Relaxed structures from a DFT study of gaseous ScCl; name: scandium monochloride

They can include metastable forms and fragments. An ion may have rearranged or come apart. Learned potentials proposed many of the starting structures.

The neutral form of ScCl (1 Cl and 1 Sc atoms, singlet), relaxed in ωB97X-D3(BJ):
2
pbc="F F F"
Sc -0.025 -0.417 -1.05
Cl 0.025 0.417 1.05

The cation of ScCl (1 Cl and 1 Sc atoms, charge +1, doublet), relaxed in ωB97X-D3(BJ):
2
pbc="F F F"
Sc 0.005 -0.39 -1.04
Cl -0.005 0.39 1.04

The anion of ScCl (1 Cl and 1 Sc atoms, charge -1, doublet), relaxed in ωB97X-D3(BJ):
2
pbc="F F F"
Sc 0.015 -0.443 -1.127
Cl -0.015 0.443 1.127
